Relaxed surfaces of OsRh6Ir4 (C2/m)

Miller indices refer to the conventional cell with roughly a = 13.8 Å, b = 3.8 Å, c = 6.0 Å, beta = 105.3°. A slab's termination, or an adsorbate's site, needn't be the most stable one. Unless it was free, the lattice is the bulk crystal's, which may come from another functional.

A (112) slab (16 Ir, 4 Os and 24 Rh atoms), relaxed in RPBE:
44
Lattice="7.2304 0 0 -0.5176 9.8336 0 0 0 21.124" pbc="T T F"
Rh 1.035 1.217 7.245
Rh 4.158 4.754 7.246
Rh 6.702 5.639 7.249
Rh 0.045 8.336 7.238
Rh 5.665 0.339 7.256
Ir 3.622 2.095 7.262
Os 6.196 2.962 7.344
Ir 1.56 3.849 7.3
Ir 2.037 6.548 7.27
Rh 4.619 7.421 7.252
Ir 2.599 9.249 7.301
Rh 6.746 1.503 9.447
Rh 4.648 3.292 9.439
Os 5.165 5.966 9.406
Ir 1.001 9.52 9.445
Rh 4.133 0.565 9.482
Ir 2.088 2.38 9.467
Rh -0.019 4.182 9.464
Ir 2.604 5.094 9.46
Ir 0.513 6.838 9.466
Rh 3.13 7.756 9.491
Rh 5.672 8.622 9.472
Rh 5.687 4.499 11.642
Rh 6.173 7.142 11.633
Rh 2.609 0.882 11.66
Rh 5.173 1.772 11.685
Ir 0.502 2.684 11.657
Rh 3.075 3.561 11.677
Ir 1.072 5.377 11.679
Rh 3.631 6.276 11.652
Ir 1.56 8.06 11.658
Os 4.138 8.931 11.718
Ir 6.699 9.803 11.664
Ir 1.03 1.215 13.824
Os 3.625 2.102 13.78
Ir 6.704 5.649 13.823
Rh 5.663 0.31 13.878
Ir 6.198 2.969 13.862
Rh 1.555 3.847 13.879
Rh 4.156 4.725 13.868
Rh 2.028 6.562 13.886
Rh 4.684 7.476 13.872
Ir 0.035 8.35 13.854
Rh 2.601 9.258 13.875

A (112) slab with N added as an adsorbate (16 Ir, 1 N, 4 Os and 24 Rh atoms), relaxed in RPBE with the first 22 atoms held:
45
Lattice="7.2304 0 0 -0.5176 9.8336 0 0 0 21.124" pbc="T T F"
Rh 5.665 0.339 6.006
Rh 1.035 1.217 5.995
Ir 3.622 2.095 6.012
Ir 1.56 3.849 6.05
Rh 4.158 4.754 5.996
Rh 6.702 5.639 5.999
Ir 2.037 6.548 6.02
Rh 4.619 7.421 6.002
Rh 0.045 8.336 5.988
Os 6.196 2.962 6.094
Ir 2.599 9.249 6.051
Rh 4.133 0.565 8.232
Rh 6.746 1.503 8.197
Ir 2.088 2.38 8.217
Rh 4.648 3.292 8.189
Rh -0.019 4.182 8.214
Ir 2.604 5.094 8.21
Os 5.165 5.966 8.156
Ir 0.513 6.838 8.216
Rh 3.13 7.756 8.241
Rh 5.672 8.622 8.222
Ir 1.001 9.52 8.195
Rh 2.609 0.877 10.381
Rh 5.17 1.757 10.429
Ir 0.512 2.674 10.415
Rh 3.067 3.546 10.428
Rh 5.684 4.489 10.388
Ir 1.069 5.372 10.413
Rh 3.629 6.273 10.395
Rh 6.169 7.137 10.362
Ir 1.569 8.07 10.413
Ir 6.71 9.804 10.421
Os 4.13 8.941 10.461
Rh 5.721 0.281 12.621
Ir 0.974 1.226 12.637
Os 3.71 2.199 12.584
Ir 6.198 2.974 12.63
Rh 1.55 3.915 12.608
Rh 4.166 4.757 12.623
Ir 6.702 5.654 12.565
Rh 2.031 6.572 12.631
Rh 4.676 7.476 12.615
Ir -0.015 8.276 12.588
Rh 2.594 9.198 12.686
N 2.647 1.064 13.651

A (112) slab with N added as an adsorbate (16 Ir, 1 N, 4 Os and 24 Rh atoms), relaxed in RPBE with the first 22 atoms held:
45
Lattice="7.2304 0 0 -0.5176 9.8336 0 0 0 21.124" pbc="T T F"
Rh 5.665 0.339 6.006
Rh 1.035 1.217 5.995
Ir 3.622 2.095 6.012
Ir 1.56 3.849 6.05
Rh 4.158 4.754 5.996
Rh 6.702 5.639 5.999
Ir 2.037 6.548 6.02
Rh 4.619 7.421 6.002
Rh 0.045 8.336 5.988
Os 6.196 2.962 6.094
Ir 2.599 9.249 6.051
Rh 4.133 0.565 8.232
Rh 6.746 1.503 8.197
Ir 2.088 2.38 8.217
Rh 4.648 3.292 8.189
Rh -0.019 4.182 8.214
Ir 2.604 5.094 8.21
Os 5.165 5.966 8.156
Ir 0.513 6.838 8.216
Rh 3.13 7.756 8.241
Rh 5.672 8.622 8.222
Ir 1.001 9.52 8.195
Rh 2.602 0.898 10.407
Rh 5.17 1.786 10.433
Ir 0.514 2.691 10.403
Rh 3.084 3.569 10.393
Rh 5.682 4.492 10.401
Ir 1.082 5.367 10.43
Rh 3.628 6.275 10.395
Rh 6.167 7.139 10.376
Ir 1.561 8.061 10.397
Ir 6.692 9.803 10.404
Os 4.135 8.941 10.462
Rh 5.664 0.303 12.633
Ir 0.989 1.161 12.556
Os 3.653 2.006 12.603
Ir 6.255 2.968 12.597
Ir 6.724 5.659 12.578
Rh 2.021 6.613 12.622
Rh 4.687 7.466 12.618
Ir 0.037 8.349 12.594
Rh 2.593 9.254 12.633
Rh 1.507 3.878 12.707
Rh 4.197 4.804 12.694
N 3.17 3.447 13.68

A (112) slab with O added as an adsorbate (16 Ir, 1 O, 4 Os and 24 Rh atoms), relaxed in RPBE with the first 22 atoms held:
45
Lattice="7.2304 0 0 -0.5176 9.8336 0 0 0 21.124" pbc="T T F"
Rh 5.665 0.339 6.006
Rh 1.035 1.217 5.995
Ir 3.622 2.095 6.012
Ir 1.56 3.849 6.05
Rh 4.158 4.754 5.996
Rh 6.702 5.639 5.999
Ir 2.037 6.548 6.02
Rh 4.619 7.421 6.002
Rh 0.045 8.336 5.988
Os 6.196 2.962 6.094
Ir 2.599 9.249 6.051
Rh 4.133 0.565 8.232
Rh 6.746 1.503 8.197
Ir 2.088 2.38 8.217
Rh 4.648 3.292 8.189
Rh -0.019 4.182 8.214
Ir 2.604 5.094 8.21
Os 5.165 5.966 8.156
Ir 0.513 6.838 8.216
Rh 3.13 7.756 8.241
Rh 5.672 8.622 8.222
Ir 1.001 9.52 8.195
Rh 2.607 0.878 10.383
Rh 5.16 1.759 10.433
Ir 0.507 2.677 10.413
Rh 3.068 3.545 10.431
Rh 5.685 4.494 10.381
Ir 1.067 5.372 10.411
Rh 3.63 6.273 10.394
Rh 6.172 7.143 10.365
Ir 1.571 8.07 10.413
Ir 6.709 9.811 10.424
Os 4.128 8.939 10.461
Rh 5.709 0.288 12.614
Ir 0.977 1.219 12.636
Os 3.707 2.202 12.604
Ir 6.191 2.968 12.617
Rh 1.545 3.912 12.608
Rh 4.169 4.742 12.614
Ir 6.702 5.658 12.565
Rh 2.033 6.576 12.623
Rh 4.678 7.472 12.611
Ir -0.003 8.295 12.591
Rh 2.589 9.207 12.668
O 2.66 1.145 13.825

A (112) slab with O added as an adsorbate (16 Ir, 1 O, 4 Os and 24 Rh atoms), relaxed in RPBE with the first 22 atoms held:
45
Lattice="7.2304 0 0 -0.5176 9.8336 0 0 0 21.124" pbc="T T F"
Rh 5.665 0.339 6.006
Rh 1.035 1.217 5.995
Ir 3.622 2.095 6.012
Ir 1.56 3.849 6.05
Rh 4.158 4.754 5.996
Rh 6.702 5.639 5.999
Ir 2.037 6.548 6.02
Rh 4.619 7.421 6.002
Rh 0.045 8.336 5.988
Os 6.196 2.962 6.094
Ir 2.599 9.249 6.051
Rh 4.133 0.565 8.232
Rh 6.746 1.503 8.197
Ir 2.088 2.38 8.217
Rh 4.648 3.292 8.189
Rh -0.019 4.182 8.214
Ir 2.604 5.094 8.21
Os 5.165 5.966 8.156
Ir 0.513 6.838 8.216
Rh 3.13 7.756 8.241
Rh 5.672 8.622 8.222
Ir 1.001 9.52 8.195
Rh 2.604 0.875 10.381
Rh 5.163 1.769 10.428
Ir 0.487 2.689 10.412
Rh 3.08 3.547 10.424
Rh 5.688 4.496 10.395
Ir 1.073 5.375 10.425
Rh 3.64 6.264 10.411
Rh 6.173 7.149 10.373
Ir 1.564 8.061 10.397
Ir 6.701 9.814 10.416
Os 4.139 8.937 10.461
Rh 5.684 0.268 12.619
Ir 1.064 1.25 12.565
Os 3.588 2.083 12.626
Rh 1.495 3.888 12.616
Ir 6.747 5.724 12.572
Rh 2.05 6.579 12.625
Rh 4.685 7.468 12.608
Ir 0.05 8.358 12.6
Rh 2.598 9.291 12.609
Ir 6.251 2.955 12.711
Rh 4.162 4.766 12.667
O 4.609 3.1 13.941

A (112) slab with O added as an adsorbate (16 Ir, 1 O, 4 Os and 24 Rh atoms), relaxed in RPBE with the first 22 atoms held:
45
Lattice="7.2304 0 0 -0.5176 9.8336 0 0 0 21.124" pbc="T T F"
Rh 5.665 0.339 6.006
Rh 1.035 1.217 5.995
Ir 3.622 2.095 6.012
Ir 1.56 3.849 6.05
Rh 4.158 4.754 5.996
Rh 6.702 5.639 5.999
Ir 2.037 6.548 6.02
Rh 4.619 7.421 6.002
Rh 0.045 8.336 5.988
Os 6.196 2.962 6.094
Ir 2.599 9.249 6.051
Rh 4.133 0.565 8.232
Rh 6.746 1.503 8.197
Ir 2.088 2.38 8.217
Rh 4.648 3.292 8.189
Rh -0.019 4.182 8.214
Ir 2.604 5.094 8.21
Os 5.165 5.966 8.156
Ir 0.513 6.838 8.216
Rh 3.13 7.756 8.241
Rh 5.672 8.622 8.222
Ir 1.001 9.52 8.195
Rh 2.605 0.9 10.414
Rh 5.163 1.786 10.441
Ir 0.506 2.69 10.397
Rh 3.084 3.564 10.397
Rh 5.682 4.499 10.393
Ir 1.081 5.364 10.436
Rh 3.63 6.274 10.4
Rh 6.169 7.142 10.374
Ir 1.56 8.063 10.399
Ir 6.694 9.809 10.403
Os 4.134 8.937 10.458
Rh 5.649 0.315 12.629
Ir 0.986 1.173 12.555
Os 3.649 2.023 12.618
Ir 6.249 2.977 12.592
Ir 6.719 5.658 12.569
Rh 2.022 6.601 12.624
Rh 4.693 7.464 12.61
Ir 0.036 8.351 12.594
Rh 2.592 9.271 12.624
Rh 1.515 3.875 12.709
Rh 4.186 4.792 12.688
O 3.184 3.376 13.877
